Trigonal CsLiCdO2 from first principles

CsLiCdO2 was modelled from NaLiCdO2 (P3m1; itself a constructed crystal) by replacing Na by Cs.

r2SCAN: meta-GGA DFT (VASP), gave the structure
HSE06: hybrid DFT (Quantum ESPRESSO), at the r2SCAN geometry
PBEsol: plane-wave DFT (Quantum ESPRESSO), relaxed for itself
MACE-MPA-0: machine-learned potential, relaxed for itself

Computing times, on virtual CPUs of a shared Intel Xeon server
Method | k-points | One run
r2SCAN (VASP) | 9×9×4 | not given
PBEsol (Quantum ESPRESSO) | 9×9×4 | 1.8 min on 1 CPU
MVS (VASP) | 9×9×4 | not given
HSE06 (Quantum ESPRESSO) | 5×5×2 | 3.3 min on 12 CPUs
DD-RSH-CAM (VASP) | 5×5×2 | not given
MACE-MPA-0 | n/a | under 1 s on 1 CPU
One run is the wall time to compute the 5-atom cell from scratch, at fixed geometry with those k-points, plus any analysis of its bands, orbitals and charges, which differs between methods. One run of DD-RSH-CAM (VASP) leaves out the run for its permittivity.

Property | r2SCAN | HSE06 | PBEsol | MACE-MPA-0
Band gap (eV) | 1.85 | 2.55 | 1.41 | n/a
Formation energy (eV/atom) | −1.406 | n/a | −1.287 | −1.320
Volume per atom (Å³) | 17.05 | n/a | 16.50 | 17.51
Bulk modulus (GPa) | n/a | n/a | 60 | 52
Harmonic-mean electron mass (m_e) | 0.319 | n/a | 0.281 | n/a
Harmonic-mean hole mass (m_e) | 1.19 | n/a | 1.02 | n/a
Shear modulus (GPa) | n/a | n/a | 26 | 25
Debye temperature from elasticity (K) | n/a | n/a | 278 | 275
Highest TO phonon at Γ (cm⁻¹) | n/a | n/a | 489 | 459

In r2SCAN the gap is direct; the valence edge is mainly O p; the conduction edge is mainly Cd s and O p. The hybrid DD-RSH-CAM in the program VASP disagrees on the band gap, giving 3.70 eV.

At 0 K, r2SCAN finds no imaginary vibration at the zone centre.

The crystal is trigonal (P3m1). Its primitive cell in POSCAR format:
CsLiCdO2
1.0
3.6499 0 0
-1.8249 3.1609 0
0 0 7.3887
Li O Cs Cd
1 2 1 1
Direct
0.3333 0.6667 0.3404
0.3333 0.6667 0.6929
0.6667 0.3333 0.2965
0 0 0.0026
0.6667 0.3333 0.5922